Relaxed structures from a DFT study of the aqueous equilibrium H4P2O7 ⇌ H3P2O7⁻ + H⁺; ligand, in any protonation state: pyrophosphate

They can include metastable forms and fragments. Learned potentials proposed many of the starting structures.

A dissolved species (4 H, 7 O and 2 P atoms, singlet), relaxed in B3LYP-D4 in a continuum of water:
13
pbc="F F F"
O 0.013 0.165 -2.896
P -0.318 0.544 -1.522
O 0.195 1.953 -1.08
O -1.851 0.579 -1.157
O 0.331 -0.496 -0.473
P 0.639 -0.336 1.096
O 2.006 -1.047 1.326
O -0.394 -1.263 1.822
O 0.662 1.089 1.469
H 0.371 2.022 -0.106
H 2.047 -2.012 1.186
H -2.37 -0.198 -1.434
H -1.332 -1 1.769

A dissolved species (4 H, 7 O and 2 P atoms, singlet), relaxed in B3LYP-D4 in a continuum of water:
13
pbc="F F F"
O 1.513 1.102 -0.321
P 0.905 0.301 0.754
O 0.93 1.06 2.122
O 1.441 -1.157 0.972
O -0.638 -0.003 0.462
P -1.442 0.009 -0.939
O -0.878 1.236 -1.729
O -0.883 -1.227 -1.738
O -2.884 0.042 -0.7
H 0.636 0.569 2.912
H 2.387 -1.243 1.191
H 0.08 1.415 -1.561
H -1.167 -2.105 -1.423

A dissolved species (4 H, 7 O and 2 P atoms, singlet), relaxed in B3LYP-D4 in a continuum of water:
13
pbc="F F F"
O 0.268 0.916 1.643
P 0.102 1.33 0.242
O 1.354 1.893 -0.512
O -0.977 2.44 0.06
O -0.401 0.096 -0.661
P -0.541 -1.465 -0.329
O -1.503 -2.139 -1.203
O 0.967 -1.906 -0.472
O -0.943 -1.551 1.188
H 1.138 -2.859 -0.355
H 2.15 1.328 -0.518
H -0.493 -0.88 1.755
H -1.12 2.797 -0.837

A dissolved species (4 H, 7 O and 2 P atoms, singlet), relaxed in B3LYP-D4 in a continuum of water:
13
pbc="F F F"
O -0.686 0.736 1.438
P -1.503 0.473 0.118
O -2.053 -0.998 0.159
O -2.559 1.421 -0.236
O -0.317 0.492 -0.953
P 1.218 0.051 -1.018
O 1.12 -1.403 -0.42
O 1.759 0.194 -2.369
O 1.992 0.958 0.006
H -1.188 0.732 2.274
H -1.421 -1.697 0.413
H 1.96 -1.891 -0.343
H 1.68 0.931 0.931

A dissolved species with 12 outer waters (28 H, 19 O and 2 P atoms, singlet), relaxed in B3LYP-D4 in a continuum of water:
49
pbc="F F F"
O 2.023 1.485 -1.355
P 1.331 0.555 -0.432
O 1.135 1.166 0.979
O 1.964 -0.862 -0.3
O -0.165 0.234 -0.912
P -0.999 -0.277 -2.182
O -0.683 0.625 -3.385
O -0.416 -1.696 -2.509
O -2.434 -0.268 -1.804
H 0.876 0.512 1.786
H 2.858 -0.962 0.266
H 0.353 0.75 -3.695
H -0.251 -2.303 -1.703
O -1.211 -2.047 1.89
H -0.791 -2.449 1.101
H -1.872 -1.399 1.534
O 1.692 0.904 -3.982
H 1.993 -0.039 -4.049
H 1.99 1.191 -3.082
O -3.9 2.074 -1.871
H -3.369 1.245 -1.89
H -3.965 2.354 -2.796
O 0.514 -0.291 2.893
H -0.108 -0.996 2.541
H -0.046 0.295 3.469
O -2.752 3.895 -0.191
H -2.114 4.424 -0.693
H -3.146 3.268 -0.85
O -1.549 2.209 1.566
H -1.952 2.877 0.953
H -0.649 2.047 1.232
O -1.095 1.483 4.176
H -1.403 1.857 3.317
H -1.884 1.088 4.578
O -2.932 -0.134 0.961
H -2.822 -0.202 -0.011
H -2.458 0.698 1.197
O 4.018 -1.107 1.08
H 4.489 -1.932 0.881
H 3.703 -1.188 2.026
O 3.025 -1.168 3.563
H 2.977 -2.048 3.966
H 2.086 -0.896 3.414
O 0.209 -2.984 -0.377
H 0.547 -3.89 -0.456
H 0.988 -2.403 -0.228
O 2.114 -1.784 -3.915
H 1.276 -1.88 -3.42
H 2.805 -2.028 -3.28

A dissolved species with 12 outer waters (28 H, 19 O and 2 P atoms, singlet), relaxed in B3LYP-D4 in a continuum of water:
49
pbc="F F F"
O 2.899 1.568 0.255
P 1.592 1.618 0.949
O 1.471 2.822 1.92
O 1.171 0.363 1.752
O 0.454 1.854 -0.17
P -1.055 1.405 -0.416
O -1.487 2.405 -1.503
O -1.003 0 -1.09
O -1.832 1.428 0.86
H 0.537 2.976 2.337
H 1.248 -0.589 1.324
H -2.279 2.124 -2.163
H -1.183 -0.837 -0.516
O 5.026 -2.47 0.341
H 5.483 -3.081 -0.256
H 4.456 -1.914 -0.244
O 1.317 -1.921 0.726
H 1.837 -2.605 1.228
H 0.402 -2.244 0.576
O 3.067 -3.553 1.94
H 3.829 -3.26 1.379
H 2.969 -4.501 1.762
O -3.341 1.769 -3.024
H -2.997 1.514 -3.895
H -3.76 0.943 -2.641
O -0.896 3.084 2.848
H -1.375 2.548 2.171
H -1.238 3.987 2.755
O 1.261 -0.174 -2.984
H 1.956 -0.541 -2.394
H 0.461 -0.168 -2.428
O -1.382 -2.075 0.345
H -1.672 -1.719 1.231
H -2.054 -2.71 0.053
O -4.479 0.57 0.707
H -4.573 -0.116 1.386
H -3.561 0.904 0.813
O 3.165 -0.95 -1.055
H 3.229 -0.051 -0.667
H 2.454 -1.369 -0.517
O -1.929 -0.743 2.597
H -1.82 0.097 2.099
H -1.159 -0.791 3.183
O 2.635 2.299 -2.548
H 2.794 2.156 -1.595
H 2.098 1.517 -2.8
O -4.44 -0.362 -1.852
H -4.469 -0.092 -0.898
H -3.828 -1.112 -1.884

A dissolved species with 12 outer waters (28 H, 19 O and 2 P atoms, singlet), relaxed in B3LYP-D4 in a continuum of water:
49
pbc="F F F"
O -0.079 0.278 1.993
P -0.894 0.775 0.783
O -1.705 -0.413 0.18
O -1.787 1.942 1.016
O 0.191 1.186 -0.312
P 1.708 0.936 -0.768
O 2.399 0.103 0.347
O 1.724 0.324 -2.12
O 2.349 2.341 -0.734
H -0.668 -0.132 2.824
H -1.295 -1.368 0.281
H 2.226 -0.912 0.368
H 2.221 2.946 0.144
O -2.216 -0.808 -2.629
H -1.564 -0.247 -3.117
H -2.136 -0.526 -1.698
O 1.679 -2.474 -2.33
H 0.739 -2.754 -2.415
H 1.659 -1.492 -2.366
O -0.539 4.309 1.58
H -0.84 4.965 0.933
H -1.035 3.483 1.364
O -3.297 1.37 3.343
H -4.196 1.105 3.094
H -2.874 1.654 2.503
O -1.469 -0.609 3.812
H -1.787 -1.495 3.487
H -2.241 0.01 3.75
O -0.788 -2.753 0.388
H 0.191 -2.693 0.501
H -0.919 -3.094 -0.533
O -2.214 -2.99 2.762
H -1.93 -3.764 3.271
H -1.712 -3.036 1.916
O 2.053 3.774 1.259
H 1.08 3.977 1.39
H 2.337 3.307 2.061
O -0.33 0.742 -3.896
H 0.449 0.616 -3.304
H -0.05 0.396 -4.757
O 1.935 -2.409 0.303
H 2.611 -2.986 0.691
H 1.938 -2.571 -0.688
O -1.014 -3.196 -2.28
H -1.437 -3.915 -2.774
H -1.515 -2.363 -2.503
O 4.365 3.166 -2.57
H 4.999 2.435 -2.606
H 3.678 2.86 -1.944

A dissolved species with 12 outer waters (28 H, 19 O and 2 P atoms, singlet), relaxed in B3LYP-D4 in a continuum of water:
49
pbc="F F F"
O -1.382 -0.611 2.047
P -2.597 -0.11 1.194
O -3.611 -1.271 1.136
O -3.175 1.18 1.628
O -2.064 -0.035 -0.323
P -0.772 0.489 -1.116
O 0.459 -0.178 -0.435
O -0.981 0.138 -2.541
O -0.651 2.006 -0.84
H -0.762 0.1 2.457
H -3.285 -2.172 0.662
H 0.56 -1.221 -0.572
H -0.014 2.319 -0.069
O 0.949 2.759 0.953
H 0.773 2.186 1.74
H 1.795 2.427 0.571
O -1.893 2.959 3.316
H -1.556 3.7 2.76
H -2.432 2.405 2.707
O 1.497 -0.699 -3.744
H 2.038 0.112 -3.591
H 0.623 -0.481 -3.361
O 0.086 1.23 3.05
H 0.592 1.014 3.848
H -0.607 1.91 3.311
O -0.731 4.89 1.667
H 0.005 4.314 1.37
H -0.306 5.621 2.139
O -1.613 -2.738 -2.343
H -0.741 -2.817 -1.894
H -1.648 -1.789 -2.568
O 0.674 -2.635 -0.783
H 0.555 -3.086 0.081
H 1.555 -2.829 -1.193
O -2.788 -3.359 0.061
H -2.459 -3.123 -0.846
H -1.97 -3.525 0.588
O -0.472 -3.294 1.595
H -0.29 -3.819 2.389
H -0.685 -2.391 1.909
O 2.8 -2.695 -2.39
H 3.626 -2.316 -2.054
H 2.363 -1.959 -2.895
O 3.002 1.562 -3.172
H 3.051 1.508 -2.188
H 3.919 1.495 -3.475
O 2.846 1.303 -0.416
H 2.122 0.641 -0.402
H 3.595 0.883 0.034

A dissolved species (3 H, 7 O and 2 P atoms, charge -1, singlet), relaxed in B3LYP-D4 in a continuum of water:
12
pbc="F F F"
O -2.277 -1.186 -1.158
P -0.909 -0.642 -1.009
O -0.401 0.484 -1.86
O 0.209 -1.787 -1.071
O -0.784 -0.113 0.557
P 0.213 0.945 1.206
O -0.327 1.558 2.425
O 1.536 0.148 1.557
O 0.544 1.947 0.045
H 1.979 -0.292 0.809
H -0.051 -2.623 -0.646
H 0.268 1.563 -0.855

A dissolved species (3 H, 7 O and 2 P atoms, charge -1, singlet), relaxed in B3LYP-D4 in a continuum of water:
12
pbc="F F F"
O -1.239 2.31 -1.025
P -0.756 0.942 -0.798
O -1.866 -0.154 -0.678
O 0.181 0.371 -1.945
O 0.092 0.836 0.547
P 0.468 -0.509 1.442
O 1.872 -0.959 0.818
O -0.603 -1.512 1.121
O 0.718 -0.05 2.825
H -1.575 -0.87 -0.019
H 1.808 -1.37 -0.062
H 0.899 0.966 -2.225

A dissolved species (3 H, 7 O and 2 P atoms, charge -1, singlet), relaxed in B3LYP-D4 in a continuum of water:
12
pbc="F F F"
O 0.609 2.79 0.494
P 0.682 1.34 0.278
O 1.085 0.495 1.536
O 1.726 1.03 -0.873
O -0.702 0.721 -0.204
P -1.353 -0.79 -0.009
O -2.821 -0.624 0.058
O -1.006 -1.494 -1.403
O -0.575 -1.418 1.113
H 0.552 -0.371 1.571
H 1.881 0.087 -1.063
H -0.077 -1.766 -1.498

A dissolved species (3 H, 7 O and 2 P atoms, charge -1, singlet), relaxed in B3LYP-D4 in a continuum of water:
12
pbc="F F F"
O 1.512 -0.995 0.824
P -0.035 -0.997 1.05
O -0.564 -1.908 -0.137
O -0.48 -1.415 2.386
O -0.517 0.482 0.708
P 0.072 1.54 -0.427
O -0.843 1.227 -1.702
O -0.262 2.901 0.042
O 1.49 1.11 -0.671
H 1.77 -0.236 0.2
H -1.517 -2.104 -0.114
H -0.625 0.396 -2.159

A dissolved species (3 H, 7 O and 2 P atoms, charge -1, singlet), relaxed in B3LYP-D4 in a continuum of water:
12
pbc="F F F"
O 1.099 -1.266 0.015
P -0.3 -1.042 0.725
O -1.313 -1.679 -0.302
O -0.377 -1.536 2.109
O -0.639 0.489 0.629
P -0.352 1.651 -0.535
O 1.202 1.974 -0.28
O -0.557 1.02 -1.865
O -1.127 2.834 -0.086
H 1.877 -1.101 0.578
H -1.319 -2.653 -0.332
H 1.806 1.31 -0.655

A dissolved species with 12 outer waters (27 H, 19 O and 2 P atoms, charge -1, singlet), relaxed in B3LYP-D4 in a continuum of water:
48
pbc="F F F"
O -1.064 -0.854 -0.589
P -0.024 0.113 -1.07
O -0.207 0.729 -2.434
O 1.43 -0.437 -0.907
O -0.053 1.366 -0.01
P -0.013 2.934 -0.265
O -0.358 3.656 0.977
O 1.41 3.298 -0.776
O -1.051 3.183 -1.428
H 1.677 2.95 -1.711
H 1.561 -1.353 -0.411
H -0.992 2.474 -2.114
O -0.516 -2.195 1.782
H -0.776 -1.743 0.947
H -0.173 -1.455 2.351
O 1.935 3.339 2.607
H 1.092 3.54 2.148
H 1.684 3.195 3.532
O 1.956 2.304 -3.073
H 1.201 1.667 -3.069
H 1.776 2.919 -3.801
O 0.956 -4.408 -1.626
H 1.581 -4.47 -2.364
H 0.174 -3.911 -1.988
O -3.127 -2.157 2.705
H -3.123 -1.966 3.655
H -2.175 -2.277 2.466
O 0.42 -0.118 3.255
H 1.203 0.171 2.732
H -0.255 0.591 3.119
O -3.069 0.175 1.123
H -3.209 -0.608 1.701
H -2.407 -0.137 0.468
O 1.769 -2.633 0.269
H 1.029 -2.635 0.922
H 1.521 -3.325 -0.4
O -1.567 1.782 2.818
H -1.181 2.48 2.254
H -2.13 1.251 2.202
O -1.214 -2.974 -2.428
H -0.994 -2.432 -3.22
H -1.253 -2.304 -1.711
O -0.577 -1.134 -4.448
H -0.416 -0.42 -3.787
H 0.286 -1.294 -4.857
O 2.587 0.772 1.719
H 2.398 1.717 1.926
H 2.28 0.635 0.807

A dissolved species with 12 outer waters (27 H, 19 O and 2 P atoms, charge -1, singlet), relaxed in B3LYP-D4 in a continuum of water:
48
pbc="F F F"
O -2.122 -0.647 -1.447
P -0.651 -0.399 -1.531
O -0.134 0.608 -2.52
O 0.158 -1.741 -1.664
O -0.21 0.159 -0.043
P 1.065 1.022 0.368
O 0.824 1.652 1.691
O 2.292 0.082 0.389
O 1.232 2.066 -0.797
H 2.935 -0.024 -0.472
H -0.016 -2.431 -0.895
H 0.818 1.717 -1.644
O 0.143 -0.441 3.591
H -0.821 -0.497 3.402
H 0.427 0.336 3.072
O 2.943 1.926 3.509
H 2.213 1.837 2.86
H 2.978 1.063 3.948
O 1.228 0.132 -4.838
H 1.74 0.931 -5.032
H 0.698 0.356 -4.035
O 3.791 -0.162 -1.55
H 4.615 -0.594 -1.275
H 3.356 -0.781 -2.216
O -0.278 -3.305 0.274
H -1.17 -2.986 0.567
H 0.36 -2.966 0.955
O 2.49 -1.731 -3.226
H 2.164 -1.108 -3.918
H 1.696 -1.873 -2.669
O -2.743 -2.202 0.776
H -2.641 -1.655 -0.034
H -2.695 -1.549 1.512
O 1.529 -2.233 2.013
H 1.961 -1.585 1.426
H 1.009 -1.662 2.632
O -1.906 2.225 2.066
H -2.098 2.543 1.151
H -0.936 2.083 2.049
O -2.169 3.135 -0.536
H -2.8 2.54 -1.013
H -1.298 2.914 -0.901
O -2.528 -0.306 2.793
H -3.232 -0.282 3.459
H -2.414 0.634 2.486
O -3.87 1.388 -1.798
H -3.281 0.601 -1.676
H -4.651 1.207 -1.255

A dissolved species with 12 outer waters (27 H, 19 O and 2 P atoms, charge -1, singlet), relaxed in B3LYP-D4 in a continuum of water:
48
pbc="F F F"
O -2.467 -0.054 0.06
P -1.233 0.239 -0.725
O -1.315 1.138 -1.935
O -0.47 -1.076 -1.133
O -0.199 0.986 0.31
P 0.797 2.213 0.089
O 1.021 2.928 1.372
O 2.074 1.634 -0.557
O 0.089 3.153 -0.958
H 2.196 0.553 -0.559
H -0.748 -1.948 -0.643
H -0.483 2.613 -1.575
O 2.241 -1.59 1.998
H 2.924 -2.235 2.235
H 2.34 -0.838 2.652
O -0.336 -2.541 2.525
H -0.889 -1.733 2.676
H 0.577 -2.207 2.371
O 3.524 2.634 2.529
H 4.153 2.426 1.821
H 2.672 2.806 2.065
O 0.612 0.506 -3.843
H -0.046 0.796 -3.171
H 0.751 1.281 -4.408
O 2.273 -0.816 -0.58
H 1.372 -1.059 -0.884
H 2.307 -1.115 0.371
O -3.067 0.005 -3.847
H -2.422 -0.573 -4.314
H -2.503 0.509 -3.222
O -1.122 -3.204 0.075
H -0.823 -3.034 1.017
H -0.595 -3.956 -0.238
O -1.939 -0.328 2.8
H -2.17 -0.187 1.855
H -1.343 0.418 3.036
O -0.117 1.655 3.551
H -0.385 2.277 4.243
H 0.21 2.209 2.804
O -4.339 -1.307 -1.7
H -3.954 -0.918 -2.517
H -3.773 -0.933 -0.994
O 2.388 0.413 3.76
H 1.475 0.778 3.804
H 2.905 1.15 3.357
O -0.952 -1.462 -4.975
H -0.316 -0.774 -4.657
H -0.895 -1.431 -5.942

A dissolved species with 12 outer waters (27 H, 19 O and 2 P atoms, charge -1, singlet), relaxed in B3LYP-D4 in a continuum of water:
48
pbc="F F F"
O 2.192 -1.618 1.275
P 0.807 -1.545 0.591
O 0.939 -2.418 -0.694
O -0.358 -1.921 1.439
O 0.738 -0.028 0.12
P -0.323 1.104 -0.357
O 0.536 1.854 -1.448
O -1.522 0.426 -0.952
O -0.548 2.035 0.798
H 2.61 -0.684 1.61
H 0.043 -2.739 -1.181
H 0.71 1.312 -2.313
O 3.09 0.558 2.048
H 2.298 0.922 2.538
H 3.168 1.132 1.248
O -1.045 -0.517 3.724
H -1.73 0.083 3.344
H -0.786 -1.077 2.958
O -1.139 -3.154 -1.846
H -1.341 -2.406 -2.461
H -1.823 -3.098 -1.126
O -2.696 -2.904 0.368
H -1.878 -2.609 0.832
H -3.228 -2.079 0.316
O -1.454 -0.859 -3.292
H -1.567 -0.33 -2.458
H -2.231 -0.672 -3.839
O -3.765 -0.318 0.323
H -2.982 -0.002 -0.198
H -4.546 -0.04 -0.179
O 3.104 2.243 -0.154
H 2.346 2.073 -0.751
H 3.871 2.371 -0.732
O 1.294 4.179 1.026
H 0.584 3.508 0.947
H 2.074 3.703 0.684
O 0.83 1.477 3.178
H 0.37 1.739 2.35
H 0.271 0.734 3.508
O 2.705 -1.439 -2.661
H 3.465 -1.056 -2.197
H 2.152 -1.833 -1.952
O -2.73 1.276 2.411
H -3.241 0.732 1.773
H -1.989 1.624 1.867
O 0.965 0.48 -3.557
H 1.635 -0.195 -3.281
H 0.124 -0.026 -3.646

A dissolved species with 12 outer waters (27 H, 19 O and 2 P atoms, charge -1, singlet), relaxed in B3LYP-D4 in a continuum of water:
48
pbc="F F F"
O -0.208 -1.932 0.84
P -1.435 -0.983 0.951
O -2.62 -1.731 0.276
O -1.789 -0.522 2.316
O -1.129 0.295 0.048
P -0.206 0.625 -1.257
O 1.269 0.586 -0.702
O -0.411 -0.448 -2.286
O -0.555 2.037 -1.612
H 0.641 -1.733 1.399
H -2.532 -1.998 -0.733
H 1.795 -0.285 -0.855
O -1.801 2.278 2.728
H -1.696 2.729 1.857
H -1.879 1.322 2.523
O 2.339 1.091 1.847
H 1.871 1.135 0.989
H 1.72 1.468 2.523
O 0.68 1.892 3.88
H -0.188 2.139 3.476
H 0.525 0.972 4.192
O 1.087 0.17 -4.54
H 0.505 -0.145 -3.811
H 1.072 1.147 -4.42
O 0.077 -0.826 4.375
H 0.807 -1.207 3.849
H -0.65 -0.758 3.717
O 2.678 -1.501 -1.125
H 2.958 -1.398 -2.075
H 2.131 -2.302 -1.098
O 1.858 -1.489 2.252
H 2.615 -2.049 2.018
H 2.143 -0.539 2.101
O -2.357 -2.242 -2.171
H -1.606 -1.605 -2.33
H -1.991 -3.127 -2.327
O 0.821 2.886 -3.858
H 0.29 2.665 -3.056
H 0.21 3.361 -4.441
O -1.494 3.673 0.352
H -0.825 4.362 0.484
H -1.127 3.098 -0.365
O 3.395 -0.963 -3.665
H 3.58 -1.716 -4.247
H 2.58 -0.534 -4.043
O -4.693 -2.852 1.89
H -4.472 -2.574 2.791
H -3.982 -2.469 1.339

A dissolved species with 12 outer waters (27 H, 19 O and 2 P atoms, charge -1, singlet), relaxed in B3LYP-D4 in a continuum of water:
48
pbc="F F F"
O 0.794 -1.569 -0.038
P -0.671 -1.099 0.175
O -1.461 -1.873 -0.916
O -1.184 -1.246 1.567
O -0.771 0.445 -0.173
P -0.381 1.464 -1.389
O 1.012 2.04 -0.927
O -0.258 0.684 -2.664
O -1.42 2.54 -1.304
H 1.507 -1.186 0.649
H -2.455 -1.582 -1.022
H 1.861 1.572 -1.296
O -3.866 -1.129 -1.186
H -4.314 -1.121 -0.327
H -3.872 -0.181 -1.506
O -2.333 0.437 -4.403
H -2.479 -0.509 -4.555
H -1.547 0.481 -3.802
O -2.576 2.853 1.171
H -2.529 3.792 1.404
H -2.154 2.789 0.28
O -1.086 1.249 2.888
H -1.172 0.352 2.497
H -1.637 1.823 2.305
O 4.715 0.072 0.178
H 3.981 -0.268 0.744
H 5.232 -0.711 -0.065
O 1.428 1.817 1.921
H 1.27 2.015 0.976
H 0.527 1.65 2.297
O 2.312 -2.073 3.819
H 1.401 -2.457 3.725
H 2.912 -2.835 3.816
O -0.248 -2.938 3.481
H -0.597 -2.366 2.754
H -0.314 -3.843 3.143
O -3.804 1.347 -2.225
H -3.056 1.841 -1.82
H -3.427 1.053 -3.087
O 1.663 -1.253 -2.787
H 1.51 -1.641 -1.906
H 0.926 -0.6 -2.855
O 3.099 0.923 -1.87
H 3.719 0.627 -1.157
H 2.731 0.091 -2.256
O 2.459 -0.622 1.561
H 2.455 -1.143 2.41
H 2.099 0.288 1.775
